Relaxed structures: I4/mmm In(110) on P63/mmc Nb2AlC(10-10)

12 cells of In(110) on 3 of Nb2AlC(10-10), with [001] along [1-210]; the film is strained by −0.8% and −1.6% in the plane and +2.9% along its normal. The learned potential PET-MAD placed the film on the substrate, for up to three pairs of terminations. DFT then relaxed up to 6 Å on each side of the interface, with the rest of the substrate held and the rest of the film rigid, and the same atoms of each slab alone.

The interface (Al30C30In60Nb60), relaxed in r2SCAN+rVV10:
180
Lattice="9.2898 0 0 0 13.9224 0 0 0 38.4" pbc="T T F"
Al 0 10.435 6.943
Al 3.096 10.435 6.943
Al 6.193 10.435 6.943
Nb 1.551 8.145 7.574
Nb 4.648 8.145 7.574
Nb 7.744 8.145 7.574
Nb 1.55 12.727 7.575
Nb 4.647 12.727 7.575
Nb 7.744 12.727 7.575
C -0.001 0.144 8.167
C 3.096 0.144 8.167
C 6.192 0.144 8.167
C 0 6.803 8.169
C 3.097 6.803 8.169
C 6.194 6.803 8.169
Nb 1.548 1.219 9.191
Nb 4.645 1.219 9.191
Nb 7.741 1.219 9.191
Nb 1.549 5.733 9.198
Nb 4.646 5.733 9.198
Nb 7.742 5.733 9.198
Al 1.55 10.438 9.268
Al 4.646 10.438 9.268
Al 7.743 10.438 9.268
Al 0.001 3.478 10.135
Al 3.098 3.478 10.135
Al 6.194 3.478 10.135
Nb 0.002 8.19 10.066
Nb 3.099 8.19 10.066
Nb 6.195 8.19 10.066
Nb 0.003 12.692 10.074
Nb 3.1 12.692 10.074
Nb 6.197 12.692 10.074
C 1.549 0.022 10.974
C 4.646 0.022 10.974
C 7.742 0.022 10.974
C 1.549 6.941 10.975
C 4.646 6.941 10.975
C 7.742 6.941 10.975
Al 3.094 10.44 11.839
Al 6.191 10.44 11.839
Al 9.288 10.44 11.839
Nb -0.001 1.247 11.867
Nb 3.096 1.247 11.867
Nb 6.193 1.247 11.867
Nb 0 5.715 11.868
Nb 3.097 5.715 11.868
Nb 6.194 5.715 11.868
Al 1.548 3.481 12.738
Al 4.645 3.481 12.738
Al 7.742 3.481 12.738
Nb 1.548 8.212 12.738
Nb 4.645 8.212 12.738
Nb 7.742 8.212 12.738
Nb 1.548 12.672 12.738
Nb 4.645 12.672 12.738
Nb 7.742 12.672 12.738
C 0 0 13.632
C 3.097 0 13.632
C 6.193 0 13.632
C 0 6.961 13.632
C 3.097 6.961 13.632
C 6.193 6.961 13.632
Nb 1.548 1.25 14.526
Nb 4.645 1.25 14.526
Nb 7.742 1.25 14.526
Nb 1.548 5.711 14.526
Nb 4.645 5.711 14.526
Nb 7.742 5.711 14.526
Al 1.548 10.442 14.526
Al 4.645 10.442 14.526
Al 7.742 10.442 14.526
Al 0.002 3.479 15.401
Al 3.095 3.478 15.402
Al 6.192 3.479 15.406
Nb -0.001 8.183 15.412
Nb 3.099 8.195 15.415
Nb 6.196 8.187 15.419
Nb 3.097 12.689 15.415
Nb 6.195 12.7 15.412
Nb 9.287 12.698 15.414
C 1.548 6.973 16.34
C 4.648 6.972 16.338
C 1.549 13.913 16.334
C 4.648 13.913 16.342
C 7.745 6.979 16.355
C 7.739 13.907 16.353
Al 0.005 10.438 17.027
Al 6.182 10.448 17.045
Nb 3.094 1.242 17.209
Nb 6.192 1.247 17.22
Nb 9.289 1.244 17.213
Nb 0.003 5.713 17.211
Nb 3.097 5.718 17.204
Nb 6.198 5.714 17.213
Al 3.098 10.444 17.209
Al 1.55 3.482 18.047
Al 4.632 3.479 18.029
Al 7.756 3.479 18.036
Nb 1.536 8.194 18.142
Nb 1.533 12.693 18.149
Nb 4.66 12.691 18.148
Nb 4.667 8.192 18.158
Nb 7.738 8.206 18.169
Nb 7.746 12.678 18.154
C 0.005 6.97 18.994
C 3.088 6.973 18.997
C 6.21 6.977 19.037
C 3.107 13.907 19.006
C 6.206 13.895 19.009
C 9.269 13.898 19.03
In 5.943 10.315 19.803
In 0.252 10.581 19.764
Nb 1.54 1.17 19.889
Nb 4.65 1.185 19.904
Nb 7.734 1.169 19.916
Nb 1.554 5.77 19.903
Nb 4.649 5.778 19.875
Nb 7.755 5.792 19.91
Al 9.278 3.438 20.426
Al 3.097 3.478 20.417
Al 6.211 3.519 20.357
In 3.248 8.6 20.84
In 2.84 12.251 20.858
In 9.278 8.074 21.241
In 5.935 12.861 21.375
In 7.882 10.71 22.21
In 0.029 0.588 22.368
In 3.104 1.246 22.414
In 6.226 6.141 22.407
In 3.126 5.663 22.459
In 6.231 1.842 22.596
In 0.083 5.287 22.617
In 2.815 10.421 23.313
In 4.119 3.538 24.235
In 1.168 7.654 24.238
In 4.288 7.855 24.201
In 7.378 8.409 24.221
In 5.59 11.259 24.332
In 0.357 11.839 24.324
In 0.879 2.669 24.404
In 7.296 4.247 24.533
In 7.357 0.055 24.612
In 3.125 13.483 24.694
In 2.984 2.142 26.854
In 7.629 2.142 26.854
In 0.662 4.462 26.854
In 5.306 4.462 26.854
In 2.984 6.782 26.854
In 7.629 6.782 26.854
In 0.662 9.103 26.854
In 5.306 9.103 26.854
In 2.984 11.423 26.854
In 7.629 11.423 26.854
In 0.662 13.744 26.854
In 5.306 13.744 26.854
In 0.661 2.136 29.221
In 5.306 2.136 29.221
In 2.984 4.456 29.221
In 7.628 4.456 29.221
In 0.661 6.777 29.221
In 5.306 6.777 29.221
In 2.984 9.097 29.221
In 7.628 9.097 29.221
In 0.661 11.417 29.221
In 5.306 11.417 29.221
In 2.984 13.738 29.221
In 7.628 13.738 29.221
In 2.984 2.14 31.605
In 7.628 2.14 31.605
In 0.661 4.46 31.605
In 5.306 4.46 31.605
In 2.984 6.78 31.605
In 7.628 6.78 31.605
In 0.661 9.101 31.605
In 5.306 9.101 31.605
In 2.984 11.421 31.605
In 7.628 11.421 31.605
In 0.661 13.742 31.605
In 5.306 13.742 31.605

The strained slab of I4/mmm In(110) alone (In60), relaxed in r2SCAN+rVV10:
60
Lattice="9.2898 0 0 0 13.9224 0 0 0 23.04" pbc="T T F"
In 3.051 2.174 6.607
In 7.696 2.174 6.607
In 0.728 4.495 6.607
In 5.373 4.495 6.607
In 3.051 6.815 6.607
In 7.696 6.815 6.607
In 0.728 9.135 6.607
In 5.373 9.135 6.607
In 3.051 11.456 6.607
In 7.696 11.456 6.607
In 0.728 13.776 6.607
In 5.373 13.776 6.607
In 0.728 2.174 9.077
In 5.373 2.174 9.077
In 3.051 4.495 9.077
In 7.696 4.495 9.077
In 0.728 6.815 9.077
In 5.373 6.815 9.077
In 3.051 9.136 9.077
In 7.696 9.136 9.077
In 0.728 11.456 9.077
In 5.373 11.456 9.077
In 3.051 13.776 9.077
In 7.696 13.776 9.077
In 3.053 2.174 11.52
In 7.697 2.174 11.52
In 0.73 4.494 11.52
In 5.375 4.494 11.52
In 3.053 6.815 11.52
In 7.697 6.815 11.52
In 0.73 9.135 11.52
In 5.375 9.135 11.52
In 3.053 11.455 11.52
In 7.697 11.455 11.52
In 0.73 13.776 11.52
In 5.375 13.776 11.52
In 0.73 2.168 13.887
In 5.374 2.168 13.887
In 3.052 4.488 13.887
In 7.697 4.488 13.887
In 0.73 6.809 13.887
In 5.374 6.809 13.887
In 3.052 9.129 13.887
In 7.697 9.129 13.887
In 0.73 11.45 13.887
In 5.374 11.45 13.887
In 3.052 13.77 13.887
In 7.697 13.77 13.887
In 3.052 2.172 16.272
In 7.697 2.172 16.272
In 0.73 4.492 16.272
In 5.375 4.492 16.272
In 3.052 6.812 16.272
In 7.697 6.812 16.272
In 0.73 9.133 16.272
In 5.375 9.133 16.272
In 3.052 11.453 16.272
In 7.697 11.453 16.272
In 0.73 13.774 16.272
In 5.375 13.774 16.272
